Relaxed structures: Fm-3m Pt(111) on Fd-3m MgAl2O4(111)

8 cells of Pt(111) on 2 of MgAl2O4(111), with [10-1] along [1-10]; the film is strained by +2.4% and +2.4% in the plane and −2.9% along its normal. The learned potential PET-MAD placed the film on the substrate, for up to three pairs of terminations. DFT then relaxed up to 6 Å on each side of the interface, with the rest of the substrate held and the rest of the film rigid, and the same atoms of each slab alone.

The interface (Al32Mg16O64Pt48), relaxed in r2SCAN+rVV10:
160
Lattice="-2.8502 4.9368 0 -8.5507 -4.9368 0 0 0 44.8" pbc="T T F"
Al -5.713 3.282 7.059
Mg -5.799 -3.348 7.438
Mg -2.748 1.707 7.512
O -2.879 -0.136 7.841
O -4.407 2.514 7.847
O -4.177 -2.411 7.859
O -7.181 -2.414 8.139
O -8.531 -0.075 8.142
O -9.865 -2.407 8.184
O -5.688 0.008 8.175
O -2.866 4.926 8.168
Al -8.509 -3.26 9.039
Al -9.927 -0.804 9.039
Al -7.168 -0.848 9.009
Al -4.369 -0.79 9.146
Al -5.72 1.55 9.147
Al -1.313 -0.759 9.172
O -2.849 -1.643 9.934
O -8.523 -1.63 10.117
O -4.382 0.762 10.217
O -7.317 -4.224 10.266
O -5.647 -1.461 10.279
O -1.308 0.702 10.273
O -6.938 0.78 10.281
O -2.896 3.453 10.274
Mg -5.743 -3.316 10.847
Mg -2.808 1.669 10.897
Al -8.542 -4.932 11.449
Al -5.72 -0.011 11.469
Mg -8.552 -1.647 12.01
Mg -2.849 -1.645 11.962
O -8.551 -3.468 12.691
O -10.129 -0.734 12.691
O -6.972 -0.734 12.691
O -4.429 -0.734 12.691
O -1.272 -0.734 12.691
O -5.7 1.469 12.691
O -5.7 -3.291 12.816
O -2.85 1.646 12.816
Al -7.126 -4.114 13.792
Al -5.7 -1.646 13.792
Al -7.126 0.823 13.792
Al -4.275 0.823 13.792
Al -1.425 0.823 13.792
Al -2.85 3.291 13.792
O -5.7 0 14.768
O 0 0 14.768
O -6.972 -2.557 14.893
O -4.429 -2.557 14.893
O -8.551 0.177 14.893
O -2.85 0.177 14.893
O -4.122 2.38 14.893
O -1.578 2.38 14.893
Mg -8.551 -1.646 15.538
Mg -2.85 -1.646 15.538
Al -5.7 -3.291 16.119
Al -2.85 1.646 16.119
Mg -5.7 0 16.701
Mg 0 0 16.701
O -6.972 -4.026 17.346
O -5.701 -1.823 17.346
O -7.279 0.911 17.346
O -4.122 0.911 17.346
O -1.578 0.911 17.346
O -2.85 3.114 17.346
O -8.551 -1.646 17.471
O -2.85 -1.646 17.471
Al -7.126 -2.468 18.447
Al -4.275 -2.468 18.447
Al -8.551 0 18.447
Al -2.85 0 18.447
Al -4.275 2.468 18.447
Al -1.425 2.468 18.447
O -5.7 -3.291 19.422
O -2.85 1.646 19.422
O -8.551 -3.114 19.548
O -9.823 -0.911 19.548
O -7.279 -0.911 19.548
O -4.122 -0.911 19.548
O -1.578 -0.911 19.548
O -5.7 1.822 19.548
Mg -5.703 -0.001 20.085
Mg -8.549 -4.936 20.279
Al -2.816 -1.626 20.736
Al -8.592 -1.669 20.792
Mg -5.731 -3.308 21.343
Mg -2.821 1.662 21.351
O -6.962 2.562 21.911
O -7.323 -2.412 22.018
O -8.6 -0.198 22.018
O -2.809 -0.17 22
O -5.712 -0.007 21.982
O -4.401 2.589 22.001
O -9.831 -2.383 22.127
O -8.544 -4.932 22.281
Al -4.262 -0.838 22.946
Al -5.705 1.664 22.947
Al -7.146 -0.835 22.966
Al -8.542 -3.297 23.289
Al -9.977 -0.81 23.288
Al -1.423 -0.82 23.253
O -5.702 -1.47 23.98
O -6.971 0.731 23.981
O -4.478 0.704 23.974
O -5.747 3.263 24.087
O -8.51 -1.621 24.216
O -7.153 -4.129 24.29
O -1.323 0.758 24.3
O -2.856 3.417 24.302
Mg -2.982 1.573 24.605
Mg -8.377 1.743 24.734
Al -5.723 -0.017 25.068
Pt -7.185 -4.127 26.532
Pt -8.546 -1.621 26.462
Pt -1.384 0.809 26.53
Pt -2.861 3.365 26.521
Pt -2.843 -1.641 26.578
Pt -4.248 0.838 26.912
Pt -5.663 -1.643 26.959
Pt -7.096 0.839 26.959
Pt -8.478 -3.273 28.8
Pt -9.899 -0.816 28.79
Pt -4.181 4.136 28.823
Pt -2.684 1.709 28.886
Pt -7.145 -0.853 29.039
Pt -4.145 -0.826 29.024
Pt -8.582 1.609 29.044
Pt -5.629 1.726 29.03
Pt -9.874 -2.443 31.097
Pt -11.323 0.009 31.059
Pt -5.621 0.021 31.13
Pt -2.722 0.036 31.118
Pt -4.151 2.509 31.117
Pt -7.106 -2.477 31.175
Pt -8.53 -0.011 31.174
Pt -7.074 2.477 31.166
Pt -8.487 -1.632 33.311
Pt -5.637 -1.632 33.311
Pt -9.912 0.837 33.311
Pt -7.062 0.836 33.311
Pt -4.212 0.836 33.311
Pt -1.361 0.836 33.311
Pt -5.637 3.305 33.311
Pt -2.787 3.305 33.311
Pt -8.485 -3.277 35.492
Pt -9.91 -0.808 35.492
Pt -7.059 -0.808 35.492
Pt -4.209 -0.808 35.492
Pt -8.485 1.66 35.492
Pt -5.634 1.66 35.492
Pt -2.784 1.66 35.492
Pt -4.209 4.128 35.492
Pt -9.906 -2.452 37.711
Pt -7.056 -2.452 37.711
Pt -11.331 0.016 37.711
Pt -8.481 0.016 37.711
Pt -5.63 0.016 37.711
Pt -2.78 0.016 37.711
Pt -7.056 2.485 37.711
Pt -4.205 2.485 37.711

The strained slab of Fm-3m Pt(111) alone (Pt48), relaxed in r2SCAN+rVV10:
48
Lattice="-2.8502 4.9368 0 -8.5507 -4.9368 0 0 0 24" pbc="T T F"
Pt -8.452 -1.62 6.535
Pt -5.602 -1.62 6.535
Pt -9.877 0.849 6.535
Pt -7.027 0.849 6.535
Pt -4.177 0.849 6.535
Pt -1.327 0.849 6.535
Pt -5.602 3.317 6.535
Pt -2.752 3.317 6.535
Pt -8.458 -3.269 8.756
Pt -9.883 -0.801 8.756
Pt -7.033 -0.801 8.756
Pt -4.183 -0.801 8.756
Pt -8.458 1.667 8.756
Pt -5.608 1.667 8.756
Pt -2.757 1.667 8.756
Pt -4.183 4.136 8.756
Pt -9.89 -2.451 10.926
Pt -7.04 -2.451 10.926
Pt -11.315 0.017 10.926
Pt -8.465 0.017 10.926
Pt -5.615 0.017 10.926
Pt -2.765 0.017 10.926
Pt -7.04 2.485 10.926
Pt -4.19 2.485 10.926
Pt -8.464 -1.628 13.091
Pt -5.614 -1.628 13.091
Pt -9.889 0.84 13.091
Pt -7.039 0.84 13.091
Pt -4.189 0.84 13.091
Pt -1.339 0.84 13.091
Pt -5.614 3.308 13.091
Pt -2.764 3.308 13.091
Pt -8.461 -3.273 15.272
Pt -9.887 -0.805 15.272
Pt -7.036 -0.805 15.272
Pt -4.186 -0.805 15.272
Pt -8.461 1.664 15.272
Pt -5.611 1.664 15.272
Pt -2.761 1.664 15.272
Pt -4.186 4.132 15.272
Pt -9.883 -2.449 17.491
Pt -7.033 -2.449 17.491
Pt -11.308 0.02 17.491
Pt -8.458 0.02 17.491
Pt -5.607 0.02 17.491
Pt -2.757 0.02 17.491
Pt -7.033 2.488 17.491
Pt -4.182 2.488 17.491
